Relaxed structures from a DFT study of an O vacancy near the interface of HfO2 on Si(001)

They can include metastable forms and reference structures, such as a clean host or a free molecule. Learned potentials proposed many of the starting structures, and made any amorphous part.

A periodic cell (H4Hf39O89Si104, charge +1, net moment 1 μB), relaxed in r2SCAN:
236
Lattice="10.8885 0 0 0 10.8885 0 -0.3885 -0.5417 31.6355" pbc="T T T"
O 1.306 9.34 0.134
O 1.206 4.164 0.253
Si 7.632 8.368 0.367
Si 0.151 10.481 0.405
Si 5.349 10.699 0.393
Si 2.399 3.069 0.554
Si 7.434 3.177 0.714
Si 5.821 4.976 0.707
Si 10.872 5.19 0.654
Si 2.376 8.218 0.671
Si 1.226 1.312 1.68
Si 9.313 9.473 1.682
Si 6.523 1.33 1.813
Si 9.299 4.018 1.909
Si 3.97 4.11 1.923
Si 6.688 6.791 1.885
Si 3.917 9.5 1.855
Si 1.136 6.749 1.968
Si 7.999 -0.022 3.095
Si 10.715 2.6 3.142
Si 2.549 0.014 3.168
Si 5.273 8.126 3.212
Si 10.618 8.152 3.194
Si 5.214 2.653 3.268
Si 2.581 5.444 3.27
Si 8.047 5.466 3.281
Si 9.342 1.299 4.532
Si 1.183 4.015 4.526
Si 1.151 9.522 4.512
Si 6.655 9.515 4.518
Si 3.871 1.315 4.619
Si 6.624 4.059 4.562
Si 3.907 6.808 4.617
Si 9.375 6.801 4.646
Si 5.284 -0.043 5.914
Si 10.691 -0.038 5.916
Si 2.519 2.693 5.947
Si 7.998 2.687 5.901
Si 5.264 5.415 5.942
Si 10.751 5.399 5.924
Si 2.512 8.169 5.915
Si 7.978 8.166 5.936
Si 1.155 1.329 7.284
Si 6.634 1.33 7.285
Si 9.361 4.049 7.264
Si 3.895 4.056 7.306
Si 1.197 6.774 7.302
Si 6.626 6.794 7.284
Si 3.902 9.501 7.271
Si 9.344 9.503 7.308
Si 2.541 -0.024 8.618
Si 10.705 2.701 8.645
Si 8.005 5.427 8.61
Si 5.247 8.134 8.64
Si 7.985 -0.026 8.671
Si 5.268 2.688 8.653
Si 2.551 5.42 8.683
Si 10.704 8.13 8.658
Si 3.877 1.326 10.003
Si 9.356 1.351 10.015
Si 1.172 4.046 10.032
Si 6.65 4.082 9.976
Si 3.928 6.777 10.039
Si 9.345 6.757 10.018
Si 1.204 9.501 9.99
Si 6.593 9.493 10.016
Si -0.139 -0.007 11.343
Si 8.009 2.751 11.348
Si 5.221 -0.029 11.374
Si 2.536 2.679 11.394
Si 5.298 5.397 11.382
Si 10.712 5.412 11.4
Si 7.937 8.091 11.357
Si 2.555 8.15 11.369
Si 6.573 1.429 12.633
Si 9.342 9.495 12.591
Si 3.929 4.031 12.733
Si 1.231 6.765 12.728
Si 1.188 1.329 12.796
Si 9.356 4.065 12.793
Si 6.619 6.731 12.808
Si 3.878 9.494 12.783
Si 7.974 0.044 13.819
Si 10.679 8.146 13.959
Si 5.267 2.699 14.147
Si 2.632 5.405 14.104
Si 5.213 8.094 14.134
Si 2.545 -0.023 14.192
Si -0.138 2.732 14.168
Si 7.99 5.374 14.213
Si 6.671 9.592 15.17
Si 9.223 1.336 15.303
Si 9.468 6.764 15.425
Si 1.119 9.424 15.416
Si 1.296 4.08 15.536
Si 3.96 1.304 15.584
Si 6.588 4.034 15.624
Si 3.908 6.744 15.623
Si 8.124 8.353 16.439
Si 10.343 -0.262 16.535
Si 0.34 5.866 16.734
Si 1.975 7.631 16.661
Si 5.554 -0.012 16.777
Si 7.674 2.303 16.807
Si 2.91 2.964 16.912
Si 5.113 5.237 17.085
O 9.198 9.504 17.198
O 6.645 1.103 17.35
O 7.021 7.691 17.395
O 3.991 4.074 17.545
O 10.626 0.45 18.005
H 8.396 2.849 17.984
O 5.016 9.907 18.029
H 2.165 8.075 18.061
O 2.428 2.305 18.346
O 0.007 5.411 18.256
O 5.681 5.838 18.525
Hf 5.953 8.022 19.053
Hf 9.272 10.223 19.267
Hf 0.995 1.412 19.468
O 7.684 9.068 19.465
O 1.666 10.307 19.55
O 3.863 7.869 19.609
O 5.949 3.258 19.689
Hf 3.644 9.978 19.729
O 8.14 0.902 19.845
O 10.543 2.852 19.797
O 8.605 6.205 19.801
Hf 10.101 4.872 19.977
O 4.458 1.002 20.058
Hf 4.047 3.126 20.204
Hf 6.799 5.002 20.273
O 10.127 8.728 20.264
O 2.606 4.548 20.505
O 5.42 9.562 20.689
O 10.492 0.376 20.792
Hf 6.373 0.54 20.806
O 8.454 3.854 20.755
O 6.536 7.12 20.757
O 2.11 1.958 21.073
O 4.958 5.067 21.221
Hf 3.304 6.584 21.154
Hf 8.416 7.828 21.168
Hf 9.18 2.031 21.355
O 0.382 5.269 21.522
Hf 0.83 9.57 21.49
O 1.515 7.633 21.598
O 2.906 10.08 21.663
O 7.561 9.933 21.905
O 7.253 1.871 22.057
O 4.153 2.828 22.252
Hf 1.667 3.772 22.266
O 9.08 6.247 22.429
O 4.377 7.606 22.383
O -0.225 2.801 22.553
O 5.285 0.359 22.689
Hf 3.275 0.883 22.719
O 10.09 8.661 22.769
Hf 5.667 9.016 22.816
O 3.013 5.374 22.95
Hf 0.144 6.732 23.009
O 0.956 -0.35 23.332
Hf 5.022 4.514 23.259
O 7.437 7.971 23.257
O 9.141 0.807 23.405
O 2.043 2.225 23.657
Hf 8.609 9.751 23.74
Hf 6.856 1.498 24.034
Hf 0.205 1.459 24.092
O 6.386 3.397 24.126
O 0.852 5.016 24.063
Hf 7.86 6.016 24.104
O 1.634 7.692 24.35
O 3.296 -0.204 24.488
O 5.784 6.032 24.459
O 6.707 10.363 24.517
O 9.944 6.663 24.842
O 4.941 8.626 24.761
Hf 2.619 5.961 24.951
O 3.786 4.209 25.105
O 8.583 4.453 25.259
Hf 1.671 9.577 25.267
O 5.154 1.49 25.466
O 0.254 2.845 25.538
O 8.934 9.625 25.696
O 0.758 0.409 25.816
O 8.012 1.52 25.768
Hf 10.544 4.792 25.792
O 7.667 7.085 25.846
Hf 4.826 10.37 25.845
Hf 5.676 7.299 26.108
Hf 4.336 2.96 26.538
O 3.675 6.829 26.463
O 1.442 5.633 26.558
Hf 9.46 7.78 26.593
O 0.391 8.697 26.734
O 3.107 9.52 26.757
Hf 7.812 3.28 26.851
O 5.945 4.145 26.874
O 6.216 9.208 27.032
Hf 8.03 -0.134 27.303
Hf 0.475 1.829 27.38
O 2.471 2.719 27.4
O 9.794 3.387 27.365
O 9.916 6.002 27.517
O 4.516 0.419 27.864
O 9.83 0.497 27.875
O 7.128 1.697 28.029
Hf 2.363 6.682 28.129
O 6.123 6.731 28.09
O 8.92 8.909 28.21
O 1.45 0.234 28.556
O 7.837 4.333 28.736
O 3.681 5.277 28.66
Hf -0.048 9.736 28.725
O 4.752 2.959 28.784
Hf 3.152 9.955 28.763
Hf 5.867 4.889 28.877
Hf 10.08 4.639 29.04
O 1.671 8.493 28.991
O 0.509 2.992 29.127
O 6.933 -0.454 29.166
Hf 2.464 3.65 29.22
O 1.204 5.4 29.195
O 4.369 8.427 29.189
Hf 6.356 8.473 29.183
Hf 5.665 1.172 29.286
O 7.484 7.341 30.471
O 10.205 10.269 30.521
O 4.434 -0.054 30.588
O 2.78 2.419 30.754
O 5.365 4.882 30.783
H 7.238 2.298 30.859
O 9.77 5.136 30.924
H 2.64 6.997 31.149
O 6.074 9.002 31.533

A periodic cell (H4Hf39O89Si104, charge +2), relaxed in r2SCAN:
236
Lattice="10.8885 0 0 0 10.8885 0 -0.3885 -0.5417 31.6355" pbc="T T T"
O 1.293 9.341 0.123
O 1.199 4.17 0.217
Si 7.619 8.355 0.374
Si 0.129 10.472 0.404
Si 5.327 10.679 0.395
Si 2.372 3.055 0.548
Si 10.849 5.178 0.626
Si 7.414 3.164 0.711
Si 5.803 4.963 0.716
Si 2.354 8.209 0.662
Si 1.201 1.303 1.678
Si 9.295 9.464 1.684
Si 6.504 1.314 1.806
Si 9.287 4.006 1.896
Si 3.947 4.095 1.915
Si 1.109 6.736 1.949
Si 6.671 6.78 1.889
Si 3.896 9.483 1.855
Si 7.981 -0.031 3.093
Si 10.697 2.593 3.14
Si 2.531 0.005 3.162
Si 5.256 8.115 3.214
Si 10.603 8.14 3.189
Si 5.196 2.642 3.26
Si 2.558 5.435 3.257
Si 8.037 5.454 3.276
Si 9.325 1.29 4.529
Si 1.167 4.007 4.52
Si 1.135 9.512 4.505
Si 6.639 9.505 4.516
Si 3.855 1.305 4.614
Si 6.609 4.048 4.553
Si 3.887 6.794 4.609
Si 9.362 6.79 4.642
Si 5.27 -0.051 5.91
Si 10.677 -0.047 5.908
Si 2.505 2.685 5.94
Si 7.982 2.678 5.896
Si 5.25 5.404 5.933
Si 10.738 5.39 5.921
Si 2.497 8.16 5.909
Si 7.965 8.157 5.931
Si 1.141 1.321 7.276
Si 6.621 1.321 7.28
Si 3.883 4.046 7.3
Si 9.347 4.04 7.258
Si 1.184 6.766 7.297
Si 6.612 6.784 7.277
Si 3.888 9.492 7.264
Si 9.332 9.494 7.302
Si 2.529 -0.031 8.61
Si 5.258 2.68 8.648
Si 10.694 2.693 8.638
Si 7.993 5.419 8.603
Si 5.236 8.127 8.634
Si 7.973 -0.033 8.665
Si 2.542 5.413 8.676
Si 10.692 8.123 8.652
Si 3.866 1.317 9.996
Si 9.346 1.344 10.009
Si 1.162 4.04 10.024
Si 6.641 4.075 9.971
Si 3.919 6.769 10.032
Si 9.334 6.75 10.011
Si 1.194 9.494 9.983
Si 6.583 9.486 10.01
Si 10.741 -0.015 11.336
Si 8.004 2.746 11.342
Si 5.21 -0.036 11.368
Si 2.528 2.675 11.384
Si 5.292 5.392 11.377
Si 10.703 5.408 11.393
Si 2.546 8.143 11.36
Si 7.927 8.083 11.35
Si 6.564 1.426 12.623
Si 9.334 9.484 12.583
Si 3.922 4.027 12.724
Si 1.223 6.762 12.721
Si 1.181 1.325 12.784
Si 9.35 4.063 12.79
Si 6.614 6.724 12.806
Si 3.873 9.479 12.777
Si 7.964 0.036 13.803
Si 10.671 8.137 13.956
Si 5.266 2.705 14.14
Si 2.63 5.406 14.096
Si 5.206 8.078 14.137
Si 2.536 -0.03 14.173
Si -0.138 2.73 14.159
Si 7.987 5.372 14.215
Si 6.666 9.583 15.159
Si 9.213 1.334 15.278
Si 9.469 6.755 15.434
Si 1.115 9.422 15.403
Si 1.294 4.089 15.531
Si 3.963 1.288 15.557
Si 6.582 4.039 15.633
Si 3.903 6.725 15.637
Si 8.12 8.349 16.43
Si 10.334 -0.259 16.503
Si 0.356 5.877 16.744
Si 1.977 7.642 16.655
Si 5.556 -0.017 16.764
Si 7.672 2.296 16.789
Si 2.927 2.958 16.86
Si 5.12 5.234 17.13
O 9.183 9.52 17.188
O 6.636 1.102 17.357
O 7.026 7.692 17.404
O 4.04 4 17.611
O 10.605 0.478 17.974
H 8.38 2.835 17.98
O 5.007 9.896 18.015
H 2.15 8.094 18.055
O 2.445 2.312 18.323
O 0.081 5.435 18.29
O 5.656 5.865 18.568
Hf 5.929 8.027 19.028
Hf 9.225 10.275 19.224
Hf 0.952 1.438 19.415
O 7.658 9.105 19.456
O 1.672 10.364 19.533
O 3.82 7.913 19.614
Hf 3.65 10.009 19.703
O 10.565 2.907 19.758
O 8.673 6.251 19.776
O 8.125 0.958 19.868
Hf 3.925 3.05 19.949
O 5.805 3.493 19.936
O 4.525 1.008 19.992
Hf 10.185 4.926 20.01
O 10.118 8.813 20.226
Hf 6.936 5.077 20.37
O 3.071 4.767 20.503
O 8.526 3.878 20.697
O 6.548 7.13 20.716
O 5.401 9.58 20.71
O 10.489 0.444 20.765
Hf 6.389 0.543 20.851
O 2.133 2.094 20.974
Hf 8.45 7.879 21.134
Hf 3.146 6.745 21.173
Hf 9.2 2.076 21.372
O 0.643 5.301 21.451
Hf 0.79 9.667 21.474
O 1.459 7.739 21.601
O 2.885 10.152 21.64
O 7.564 9.951 21.902
O 7.265 1.927 22.105
O 4.096 2.934 22.218
Hf 1.831 3.784 22.323
O 9.161 6.222 22.327
O 4.415 7.591 22.328
O 6.597 5.06 22.353
O -0.174 2.836 22.531
O 5.293 0.399 22.697
Hf 3.302 0.884 22.744
O 10.072 8.666 22.723
Hf 5.681 9.007 22.827
O 3.155 5.394 22.965
Hf 0.157 6.731 23.015
O 7.455 7.944 23.189
O 0.921 -0.327 23.318
O 9.156 0.805 23.389
Hf 5.036 4.361 23.46
O 2.06 2.214 23.654
Hf 8.63 9.746 23.738
O 0.908 5.016 24.028
Hf 7.805 5.996 23.995
Hf 6.865 1.437 24.063
Hf 0.193 1.483 24.089
O 1.643 7.686 24.332
O 3.286 -0.253 24.448
O 6.327 3.28 24.451
O 6.719 10.312 24.474
O 5.748 5.972 24.569
O 9.941 6.654 24.789
O 4.946 8.589 24.755
Hf 2.653 5.969 24.98
O 3.722 4.146 25.186
O 8.572 4.455 25.165
Hf 1.639 9.568 25.278
O 5.114 1.389 25.5
O 0.282 2.861 25.528
O 8.938 9.625 25.68
O 0.735 0.412 25.798
O 8.043 1.47 25.756
Hf 10.528 4.792 25.761
O 7.664 7.091 25.76
Hf 4.78 10.312 25.881
Hf 5.689 7.276 26.143
O 1.421 5.653 26.536
O 3.669 6.836 26.494
Hf 4.325 2.875 26.616
Hf 9.431 7.767 26.569
O 0.369 8.678 26.713
Hf 7.746 3.278 26.762
O 3.063 9.53 26.762
O 5.879 4.144 26.914
O 6.219 9.216 27.029
Hf 8.008 -0.137 27.3
O 9.735 3.373 27.299
Hf 0.439 1.821 27.381
O 2.441 2.698 27.435
O 9.875 5.978 27.464
O 4.477 0.415 27.892
O 9.804 0.484 27.878
O 7.053 1.69 27.96
Hf 2.332 6.67 28.147
O 6.143 6.731 28.105
O 8.896 8.884 28.191
O 1.414 0.223 28.548
O 7.811 4.312 28.688
O 3.642 5.267 28.698
Hf -0.077 9.721 28.73
O 4.731 2.941 28.814
Hf 3.127 9.958 28.806
Hf 5.844 4.883 28.889
Hf 10.001 4.615 29.004
O 1.647 8.487 28.991
O 0.438 2.985 29.106
O 6.935 -0.445 29.175
Hf 2.4 3.649 29.241
O 1.143 5.392 29.166
O 4.361 8.429 29.163
Hf 6.355 8.478 29.207
Hf 5.657 1.165 29.307
O 7.482 7.336 30.475
O 10.175 10.253 30.518
O 4.401 -0.079 30.584
O 2.737 2.384 30.739
H 7.203 2.291 30.846
O 5.364 4.877 30.793
O 9.734 5.106 30.893
H 2.616 6.995 31.134
O 6.053 8.985 31.517

A periodic cell (H4Hf39O89Si104), relaxed in r2SCAN:
236
Lattice="10.8885 0 0 0 10.8885 0 -0.3885 -0.5417 31.6355" pbc="T T T"
O 1.328 9.343 0.145
O 1.198 4.159 0.274
Si 7.641 8.382 0.373
Si 0.16 10.474 0.39
Si 5.369 10.718 0.408
Si 2.4 3.071 0.556
Si 7.447 3.182 0.724
Si 5.832 4.978 0.704
Si 10.867 5.193 0.652
Si 2.395 8.219 0.677
Si 1.227 1.309 1.676
Si 9.327 9.476 1.687
Si 6.538 1.34 1.833
Si 9.303 4.025 1.921
Si 3.979 4.111 1.921
Si 6.695 6.796 1.886
Si 3.932 9.508 1.86
Si 1.142 6.751 1.964
Si 8.013 -0.018 3.102
Si 10.722 2.601 3.143
Si 2.552 0.015 3.167
Si 5.28 8.128 3.216
Si 10.629 8.154 3.197
Si 5.221 2.661 3.276
Si 2.587 5.445 3.267
Si 8.049 5.472 3.288
Si 9.351 1.302 4.539
Si 1.19 4.016 4.525
Si 1.158 9.524 4.516
Si 6.665 9.517 4.52
Si 3.874 1.318 4.619
Si 6.628 4.065 4.57
Si 3.912 6.809 4.617
Si 9.382 6.805 4.649
Si 5.289 -0.041 5.913
Si 10.698 -0.037 5.921
Si 2.524 2.695 5.948
Si 8.003 2.688 5.905
Si 5.267 5.418 5.948
Si 10.757 5.399 5.924
Si 2.517 8.17 5.918
Si 7.985 8.169 5.94
Si 1.161 1.332 7.287
Si 6.637 1.33 7.286
Si 3.898 4.056 7.31
Si 9.366 4.052 7.265
Si 1.201 6.774 7.304
Si 6.631 6.797 7.287
Si 3.908 9.503 7.271
Si 9.349 9.504 7.312
Si 2.547 -0.022 8.618
Si 10.709 2.701 8.647
Si 8.009 5.428 8.611
Si 5.252 8.137 8.642
Si 7.986 -0.026 8.674
Si 5.272 2.688 8.656
Si 2.554 5.42 8.685
Si 10.707 8.129 8.661
Si 3.881 1.324 10.008
Si 9.358 1.352 10.015
Si 1.174 4.045 10.035
Si 6.654 4.083 9.976
Si 3.931 6.778 10.038
Si 9.347 6.756 10.022
Si 1.208 9.502 9.987
Si 6.596 9.492 10.021
Si -0.136 -0.008 11.34
Si 8.012 2.75 11.348
Si 5.221 -0.033 11.381
Si 2.537 2.677 11.396
Si 5.301 5.398 11.38
Si 10.712 5.41 11.404
Si 7.939 8.089 11.362
Si 2.557 8.152 11.366
Si 6.575 1.43 12.632
Si 9.348 9.495 12.59
Si 3.931 4.033 12.728
Si 1.232 6.771 12.723
Si 1.187 1.325 12.797
Si 9.357 4.061 12.799
Si 6.618 6.729 12.812
Si 3.877 9.487 12.79
Si 7.981 0.045 13.814
Si 10.682 8.145 13.962
Si 5.267 2.701 14.142
Si 2.634 5.415 14.093
Si 5.211 8.085 14.145
Si 2.537 -0.03 14.194
Si -0.135 2.727 14.174
Si 7.988 5.37 14.215
Si 6.678 9.592 15.158
Si 9.229 1.323 15.31
Si 9.466 6.762 15.421
Si 1.113 9.419 15.431
Si 1.306 4.094 15.521
Si 3.957 1.303 15.568
Si 6.584 4.032 15.626
Si 3.907 6.723 15.635
Si 8.11 8.34 16.439
Si 10.324 -0.284 16.558
Si 0.334 5.862 16.736
Si 1.975 7.62 16.665
Si 5.546 -0.016 16.754
Si 7.671 2.296 16.802
Si 2.905 2.96 16.895
Si 5.118 5.218 17.117
O 9.177 9.485 17.2
O 6.624 1.109 17.341
O 6.981 7.648 17.34
O 4.024 4.011 17.584
O 10.591 0.423 18.022
H 8.373 2.839 17.992
O 4.996 9.888 17.965
H 2.169 8.055 18.067
O -0.009 5.403 18.248
O 2.334 2.316 18.285
O 5.669 5.803 18.544
Hf 5.969 7.985 19.046
Hf 9.233 10.213 19.304
O 7.723 8.969 19.417
Hf 0.986 1.394 19.466
O 1.669 10.295 19.541
O 3.893 7.891 19.59
Hf 3.67 9.994 19.698
O 10.534 2.826 19.785
O 8.105 0.897 19.86
O 4.335 1.06 19.925
O 8.6 6.157 19.858
O 5.996 3.018 20.046
Hf 10.115 4.852 19.995
Hf 3.964 3.164 20.198
O 10.13 8.729 20.295
O 2.51 4.56 20.493
Hf 6.852 4.962 20.481
O 5.486 9.713 20.613
Hf 6.265 0.871 20.743
O 10.493 0.362 20.794
O 8.514 3.82 20.811
O 6.529 7.125 20.763
O 2.091 1.974 21.064
O 4.853 5.059 21.073
Hf 3.327 6.61 21.141
Hf 8.404 7.836 21.183
Hf 9.224 1.996 21.395
Hf 0.857 9.566 21.48
O 0.362 5.271 21.555
O 1.522 7.636 21.592
O 2.943 10.081 21.636
O 7.63 9.892 21.881
O 7.326 1.893 22.139
O 4.066 2.875 22.234
Hf 1.686 3.798 22.296
O 4.417 7.666 22.324
O 9.108 6.287 22.444
O 5.265 0.463 22.628
O -0.198 2.804 22.566
Hf 3.234 0.881 22.726
Hf 5.707 9.099 22.733
O 10.148 8.692 22.823
O 3.05 5.421 22.941
Hf 0.16 6.747 23.022
Hf 5.069 4.547 23.165
O 1.038 -0.303 23.298
O 7.423 7.961 23.254
O 9.214 0.778 23.41
O 2.053 2.239 23.683
Hf 8.619 9.749 23.715
Hf 7.799 5.98 24.01
Hf 0.225 1.462 24.102
Hf 6.827 1.511 24.058
O 0.884 5.019 24.067
O 6.255 3.363 24.21
O 1.657 7.705 24.352
O 6.676 10.368 24.442
O 3.312 -0.225 24.479
O 5.713 6.015 24.46
O 4.962 8.619 24.733
O 9.981 6.662 24.86
Hf 2.652 5.954 24.951
O 3.722 4.204 25.139
O 8.576 4.441 25.22
Hf 1.679 9.569 25.255
O 5.137 1.447 25.497
O 0.257 2.848 25.55
O 8.877 9.616 25.7
O 0.758 0.399 25.816
O 8.003 1.514 25.765
Hf 10.534 4.802 25.776
O 7.653 7.034 25.815
Hf 4.828 10.336 25.835
Hf 5.676 7.287 26.07
Hf 4.328 2.962 26.509
O 3.675 6.836 26.484
O 1.435 5.637 26.552
Hf 9.421 7.767 26.56
O 0.364 8.705 26.728
Hf 7.798 3.292 26.826
O 3.102 9.505 26.755
O 5.929 4.153 26.882
O 6.235 9.218 27.023
Hf 8.022 -0.133 27.304
Hf 0.469 1.826 27.377
O 2.469 2.698 27.403
O 9.774 3.384 27.359
O 9.903 5.999 27.514
O 4.509 0.396 27.88
O 9.829 0.487 27.87
O 7.119 1.709 28.021
Hf 2.335 6.663 28.11
O 6.119 6.738 28.085
O 8.902 8.895 28.21
O 1.445 0.219 28.556
O 7.825 4.341 28.728
O 3.666 5.282 28.678
Hf -0.053 9.713 28.688
O 4.735 2.962 28.791
Hf 3.15 9.943 28.753
Hf 5.856 4.897 28.863
Hf 10.064 4.632 29.026
O 1.676 8.472 28.981
O 0.499 2.982 29.123
O 6.941 -0.442 29.173
Hf 2.462 3.64 29.207
O 1.188 5.382 29.196
O 4.413 8.478 29.234
Hf 6.39 8.479 29.159
Hf 5.654 1.176 29.271
O 7.495 7.355 30.483
O 10.209 10.236 30.509
O 4.454 -0.012 30.628
O 2.771 2.422 30.757
O 5.376 4.883 30.785
H 7.27 2.297 30.88
O 9.761 5.123 30.923
H 2.66 6.994 31.16
O 6.1 9.027 31.571

A periodic cell (H4Hf39O89Si104), relaxed in r2SCAN:
236
Lattice="10.8885 0 0 0 10.8885 0 -0.3885 -0.5417 31.6355" pbc="T T T"
O 1.303 9.333 0.126
O 1.207 4.167 0.217
Si 7.624 8.354 0.381
Si 0.139 10.465 0.408
Si 5.332 10.679 0.401
Si 2.379 3.053 0.559
Si 10.855 5.174 0.632
Si 7.417 3.158 0.726
Si 5.811 4.961 0.723
Si 2.362 8.205 0.681
Si 1.208 1.299 1.69
Si 9.303 9.461 1.695
Si 6.508 1.309 1.822
Si 9.295 4.004 1.908
Si 3.955 4.092 1.927
Si 6.678 6.778 1.899
Si 3.905 9.482 1.87
Si 1.114 6.731 1.965
Si 7.989 -0.036 3.111
Si 2.538 0.002 3.18
Si 10.703 2.589 3.156
Si 5.264 8.111 3.231
Si 10.609 8.136 3.207
Si 5.201 2.639 3.278
Si 2.566 5.43 3.274
Si 8.043 5.452 3.291
Si 1.176 4.001 4.543
Si 1.143 9.507 4.529
Si 6.648 9.5 4.538
Si 3.861 1.301 4.638
Si 9.333 1.286 4.552
Si 6.617 4.044 4.576
Si 3.894 6.789 4.632
Si 9.368 6.785 4.666
Si 5.276 -0.055 5.934
Si 10.683 -0.051 5.934
Si 7.992 2.673 5.921
Si 10.746 5.386 5.944
Si 2.507 8.154 5.933
Si 2.512 2.679 5.967
Si 5.258 5.401 5.959
Si 7.973 8.152 5.956
Si 1.148 1.314 7.307
Si 6.629 1.315 7.308
Si 3.891 4.04 7.329
Si 9.358 4.035 7.287
Si 1.194 6.76 7.327
Si 6.622 6.78 7.308
Si 3.897 9.485 7.294
Si 9.339 9.489 7.333
Si 2.536 -0.04 8.637
Si 8.007 5.417 8.632
Si 7.98 -0.038 8.692
Si 5.265 2.673 8.675
Si 10.7 2.685 8.669
Si 2.551 5.407 8.704
Si 5.245 8.12 8.664
Si 10.701 8.116 8.68
Si 3.872 1.307 10.026
Si 9.35 1.335 10.041
Si 6.65 4.072 9.996
Si 9.348 6.745 10.048
Si 1.201 9.486 10.017
Si 6.592 9.481 10.044
Si 1.169 4.035 10.056
Si 3.927 6.761 10.066
Si 5.214 -0.042 11.392
Si 10.742 -0.024 11.36
Si 2.535 2.665 11.406
Si 8.008 2.741 11.363
Si 5.304 5.384 11.4
Si 10.72 5.405 11.424
Si 2.552 8.13 11.386
Si 7.94 8.08 11.375
Si 6.564 1.424 12.642
Si 9.342 9.477 12.617
Si 3.942 4.005 12.744
Si 1.184 1.316 12.806
Si 9.359 4.057 12.811
Si 1.248 6.744 12.763
Si 6.63 6.717 12.829
Si 3.879 9.47 12.802
Si 7.967 0.036 13.786
Si 10.68 8.121 13.945
Si 5.27 2.686 14.142
Si 2.658 5.386 14.089
Si 5.217 8.066 14.146
Si 2.537 -0.041 14.175
Si -0.134 2.722 14.168
Si 7.999 5.366 14.224
Si 6.664 9.599 15.153
Si 9.196 1.331 15.275
Si 9.486 6.756 15.429
Si 1.105 9.414 15.391
Si 1.307 4.101 15.522
Si 3.973 1.268 15.557
Si 6.582 4.023 15.628
Si 3.918 6.693 15.639
Si 10.328 -0.269 16.45
Si 8.127 8.348 16.375
Si 1.992 7.636 16.61
Si 5.563 -0.017 16.74
Si 0.377 5.892 16.698
Si 7.665 2.286 16.766
Si 2.929 2.953 16.804
Si 5.129 5.21 17.104
O 9.187 9.51 17.172
O 6.624 1.106 17.375
O 7.057 7.678 17.39
O 4.046 3.97 17.637
O 10.618 0.462 17.946
H 8.381 2.833 17.952
H 2.212 8.129 17.995
O 5.019 9.886 18.014
O 2.428 2.301 18.278
O 0.076 5.426 18.252
O 5.673 5.845 18.558
Hf 5.943 8.017 18.975
Hf 9.23 10.261 19.174
Hf 0.953 1.418 19.362
O 7.657 9.098 19.454
O 1.677 10.354 19.525
O 3.828 7.907 19.614
O 10.569 2.888 19.745
Hf 3.657 9.999 19.669
Hf 3.912 3.059 19.838
O 8.687 6.254 19.78
O 8.135 0.94 19.851
O 5.796 3.48 19.941
O 4.507 1.016 20.006
Hf 10.197 4.913 19.954
O 10.121 8.81 20.202
Hf 6.928 5.074 20.335
O 3.078 4.755 20.498
O 8.523 3.873 20.647
O 6.546 7.127 20.693
O 5.394 9.592 20.709
O 10.5 0.438 20.751
Hf 6.389 0.553 20.822
O 2.15 2.116 20.927
Hf 8.45 7.87 21.102
Hf 3.155 6.744 21.152
Hf 9.209 2.079 21.326
O 0.637 5.286 21.425
Hf 0.787 9.664 21.451
O 1.461 7.729 21.589
O 2.872 10.165 21.629
O 7.554 9.957 21.902
O 7.275 1.934 22.077
O 4.095 2.931 22.238
Hf 1.846 3.773 22.281
O 6.592 5.059 22.334
O 9.153 6.207 22.338
O 4.412 7.593 22.322
O -0.174 2.823 22.514
O 5.315 0.411 22.69
Hf 3.332 0.907 22.692
O 10.055 8.641 22.69
Hf 5.683 9.012 22.801
O 3.161 5.388 22.954
Hf 0.152 6.715 22.989
O 7.447 7.939 23.178
O 0.871 -0.374 23.332
O 9.14 0.803 23.39
Hf 5.041 4.347 23.439
O 2.051 2.187 23.616
Hf 8.633 9.735 23.713
Hf 6.886 1.432 24.031
O 0.911 5.012 24.014
Hf 7.797 5.992 23.976
Hf 0.19 1.472 24.066
O 1.649 7.679 24.32
O 3.291 -0.247 24.417
O 6.348 3.275 24.435
O 6.72 10.314 24.473
O 5.744 5.966 24.565
O 4.95 8.586 24.743
O 9.953 6.653 24.783
Hf 2.656 5.963 24.957
O 3.725 4.134 25.179
O 8.576 4.458 25.16
Hf 1.645 9.572 25.243
O 5.121 1.395 25.494
O 0.279 2.854 25.508
Hf 10.533 4.79 25.745
O 8.937 9.619 25.664
O 0.751 0.417 25.791
O 8.048 1.467 25.751
O 7.666 7.088 25.75
Hf 4.785 10.315 25.851
Hf 5.692 7.277 26.13
O 1.427 5.642 26.524
O 3.671 6.828 26.483
Hf 9.44 7.764 26.55
Hf 4.326 2.869 26.608
Hf 7.748 3.272 26.745
O 0.373 8.682 26.693
O 3.072 9.534 26.742
O 5.881 4.135 26.909
O 6.221 9.217 27.021
Hf 8.008 -0.143 27.281
O 9.738 3.368 27.288
Hf 0.44 1.818 27.362
O 2.44 2.693 27.431
O 9.882 5.977 27.457
O 4.484 0.416 27.884
O 9.808 0.477 27.864
O 7.062 1.686 27.956
Hf 2.334 6.659 28.13
O 6.143 6.726 28.099
O 8.903 8.879 28.177
O 1.419 0.218 28.54
O 7.815 4.311 28.678
O 3.644 5.26 28.695
Hf -0.072 9.716 28.718
O 4.735 2.936 28.813
Hf 3.134 9.953 28.781
Hf 5.847 4.876 28.886
Hf 10.002 4.61 28.995
O 1.653 8.478 28.969
O 0.437 2.978 29.098
O 6.943 -0.451 29.166
Hf 2.398 3.64 29.241
O 1.146 5.384 29.156
O 4.368 8.429 29.156
Hf 6.36 8.474 29.204
Hf 5.663 1.16 29.304
O 7.487 7.338 30.477
O 10.192 10.237 30.513
O 4.414 -0.081 30.581
O 2.738 2.384 30.742
O 5.383 4.869 30.792
H 7.193 2.281 30.855
O 9.748 5.094 30.888
H 2.621 6.99 31.149
O 6.058 8.984 31.515
